Relaxed crystal structures

BaCuSi2O6 (Pmmm), relaxed in r2SCAN:
{"group": "Pmmm", "cell": {"a": 3.404, "b": 4.045, "c": 7.188}, "sites": [["Ba", "1a", 0, 0, 0], ["Cu", "1c", 0, 0, 0.5], ["Si", "2t", 0.5, 0.5, 0.2709], ["O", "1f", 0.5, 0.5, 0], ["O", "1h", 0.5, 0.5, 0.5], ["O", "2r", 0, 0.5, 0.2516], ["O", "2s", 0.5, 0, 0.2988]]}

BaZnSi2O6 (Pmmm), relaxed in r2SCAN:
{"group": "Pmmm", "cell": {"a": 3.493, "b": 3.89, "c": 7.211}, "sites": [["Ba", "1a", 0, 0, 0], ["Zn", "1c", 0, 0, 0.5], ["Si", "2t", 0.5, 0.5, 0.2688], ["O", "1f", 0.5, 0.5, 0], ["O", "1h", 0.5, 0.5, 0.5], ["O", "2r", 0, 0.5, 0.2599], ["O", "2s", 0.5, 0, 0.2893]]}

BaCeAl2O6 (P4/mmm), relaxed in r2SCAN:
{"group": "P4/mmm", "cell": {"a": 3.81, "c": 7.567}, "sites": [["Ba", "1a", 0, 0, 0], ["Ce", "1b", 0, 0, 0.5], ["Al", "2h", 0.5, 0.5, 0.2536], ["O", "1c", 0.5, 0.5, 0], ["O", "1d", 0.5, 0.5, 0.5], ["O", "4i", 0, 0.5, 0.2776]]}

BaLaAl2O6 (P4/mmm), relaxed in r2SCAN:
{"group": "P4/mmm", "cell": {"a": 3.859, "c": 7.663}, "sites": [["Ba", "1a", 0, 0, 0], ["La", "1b", 0, 0, 0.5], ["Al", "2h", 0.5, 0.5, 0.2522], ["O", "1c", 0.5, 0.5, 0], ["O", "1d", 0.5, 0.5, 0.5], ["O", "4i", 0, 0.5, 0.2658]]}

NaBaSi2O6 (P4/mmm), relaxed in r2SCAN:
{"group": "P4/mmm", "cell": {"a": 3.499, "c": 8.395}, "sites": [["Ba", "1a", 0, 0, 0], ["Na", "1b", 0, 0, 0.5], ["Si", "2h", 0.5, 0.5, 0.2998], ["O", "1c", 0.5, 0.5, 0], ["O", "1d", 0.5, 0.5, 0.5], ["O", "4i", 0, 0.5, 0.2696]]}

NaBaSi2O6 (Fm-3m), relaxed in r2SCAN:
{"group": "Fm-3m", "cell": {"a": 7.353}, "sites": [["Ba", "4a", 0, 0, 0], ["Na", "4b", 0.5, 0.5, 0.5], ["Si", "8c", 0.25, 0.25, 0.25], ["O", "24d", 0, 0.25, 0.25]]}
